Relaxed point defects in La8Sc7LuSbAsBr2Se12S8 (P1)

Each is one defect in a periodic cell, named by the atoms that it adds and removes. Nearby atoms may have rearranged, and its site needn't be the most stable one. Unless it was free, the lattice is the bulk crystal's, which may come from another functional.

One Br vacancy (As2Br3La16Lu2S16Sb2Sc14Se24, net moment 1 μB), relaxed in r2SCAN:
79
Lattice="-9.1908 0.0146 -10.2291 -19.4371 9.6974 -10.2291 -17.2282 9.7265 -30.6881" pbc="T T T"
S -40.845 16.983 -45.659
Se -37.369 15.053 -43.551
La -39.8 16.897 -43.021
Se -34.355 13.999 -41.676
Sc -31.794 14.535 -40.993
S -36.286 16.985 -40.463
S -31.43 12.112 -40.176
La -28.934 12.276 -38.813
Se -32.772 15.078 -38.498
La -35.134 16.871 -37.817
Se -29.748 14.014 -36.509
Sc -22.123 9.688 -35.876
Lu -32.388 14.49 -35.822
Sc -27.216 14.522 -35.832
Se -24.749 9.118 -35.288
S -26.924 12.065 -35.222
Se -35.007 15.103 -35.12
La -24.338 12.144 -33.876
La -29.475 12.034 -33.82
Se -21.649 10.214 -33.261
Se -31.912 13.899 -33.194
Sb -25.249 10.303 -31.503
S -28.622 12.109 -31.068
Sc -17.579 9.674 -30.909
Sc -22.694 9.693 -30.808
Sc -27.766 14.543 -30.708
Se -30.37 15.137 -29.993
Br -20.078 9.134 -29.896
S -32.517 12.1 -29.933
La -24.858 12.143 -28.811
La -30.02 12.266 -28.58
Se -23.627 9.076 -28.239
Br -27.38 10.247 -28.124
Se -27.311 13.93 -28.119
La -21.043 7.22 -27.622
S -18.381 7.261 -26.541
Se -20.604 10.239 -26.385
S -23.976 12.039 -26.083
Sc -23.234 9.676 -25.637
Sc -18.178 9.549 -25.434
S -22.496 7.279 -25.196
Se -25.83 9.07 -24.959
S -28.027 12.072 -24.945
La -25.442 12.111 -23.611
Se -19.04 5.343 -23.095
As -19.12 9.044 -23.102
Se -22.749 10.212 -23.029
La -21.462 7.187 -22.552
La -16.414 7.249 -22.524
S -13.749 7.24 -21.276
Se -16.018 4.276 -21.214
Sb -26.37 10.282 -21.212
Sc -18.649 9.657 -20.653
Sc -23.797 9.681 -20.58
Sc -13.465 4.82 -20.525
S -17.939 7.233 -20.027
Br -21.202 9.09 -19.7
Se -14.458 5.377 -18.038
Se -24.744 9.071 -18.013
La -22.148 7.196 -17.391
La -16.824 7.17 -17.355
S -19.497 7.212 -16.275
Se -21.71 10.22 -16.158
Se -11.406 4.312 -16.062
Lu -14.049 4.797 -15.366
Sc -8.877 4.826 -15.371
Sc -19.251 9.549 -15.223
Se -16.676 5.389 -14.674
La -11.15 2.316 -13.366
As -20.221 9.027 -12.893
Se -13.579 4.19 -12.74
La -17.52 7.238 -12.282
S -14.853 7.226 -11.049
S -10.301 2.385 -10.608
Sc -9.434 4.798 -10.258
Se -12.034 5.416 -9.533
La -6.509 2.414 -8.334
Se -8.992 4.133 -7.665
S -5.595 2.337 -5.62
